Relaxed structures: P63/mmc Zr(10-10) on I4/mmm ZrH2(112)

1 cell of Zr(10-10) on 1 of ZrH2(112), with [1-210] along [11-1]; the film is strained by +2.9% and −3.5% in the plane and −0.2% along its normal. The learned potential PET-MAD placed the film on the substrate, for up to three pairs of terminations. DFT then relaxed up to 6 Å on each side of the interface, with the rest of the substrate held and the rest of the film rigid, and the same atoms of each slab alone.

The interface (14 H and 17 Zr atoms), relaxed in r2SCAN+rVV10:
31
Lattice="3.33 0 0 0 4.9611 0 0 0 38.4" pbc="T T F"
H 2.518 1.185 7.262
H 2.52 3.775 7.261
Zr 0.868 4.96 7.665
Zr 2.451 2.48 8.96
H 0.79 1.294 9.099
H 0.79 3.667 9.096
Zr 0.676 0 10.719
H 2.337 1.263 10.695
H 2.337 3.698 10.696
H 0.548 1.24 12.346
Zr 2.213 2.481 12.346
H 0.548 3.721 12.346
H 2.091 1.241 14.016
H 2.09 3.715 14.018
Zr 0.416 4.959 13.995
H 0.33 1.231 15.678
Zr 1.988 2.475 15.696
H 0.33 3.72 15.676
H 1.92 1.263 17.371
H 1.92 3.684 17.373
Zr 0.258 4.954 17.396
Zr 1.766 2.471 19.127
Zr 0.065 4.95 20.32
Zr 0.07 2.467 22.102
Zr 1.73 4.946 23.088
Zr 1.742 2.465 24.979
Zr 0.079 4.945 25.851
Zr 0.061 2.471 27.781
Zr 1.73 4.949 28.579
Zr 1.714 2.469 30.469
Zr 0.045 4.949 31.237

The slab of I4/mmm ZrH2(112) alone (14 H and 7 Zr atoms), relaxed in r2SCAN+rVV10:
21
Lattice="3.33 0 0 0 4.9611 0 0 0 24" pbc="T T F"
H 2.518 1.185 6.921
H 2.52 3.775 6.919
Zr 0.868 4.96 7.324
Zr 2.451 2.48 8.619
H 0.79 1.294 8.758
H 0.79 3.667 8.755
Zr 0.676 0 10.377
H 2.337 1.263 10.354
H 2.337 3.698 10.354
H 0.548 1.24 12.005
Zr 2.213 2.481 12.005
H 0.548 3.721 12.005
Zr 0.452 4.96 13.642
H 2.116 1.271 13.675
H 2.116 3.688 13.676
H 0.359 1.288 15.278
H 0.359 3.67 15.277
Zr 2.024 2.479 15.42
Zr 0.291 4.959 16.744
H 1.968 1.185 17.061
H 1.968 3.771 17.062

The strained slab of P63/mmc Zr(10-10) alone (10 Zr atoms), relaxed in r2SCAN+rVV10:
10
Lattice="3.33 0 0 0 4.9611 0 0 0 25.6" pbc="T T F"
Zr 1.803 2.445 6.807
Zr 0.134 4.926 7.668
Zr 0.15 2.444 9.564
Zr 1.812 4.924 10.451
Zr 1.818 2.442 12.366
Zr 0.154 4.922 13.238
Zr 0.137 2.448 15.168
Zr 1.806 4.926 15.966
Zr 1.79 2.446 17.856
Zr 0.121 4.926 18.624
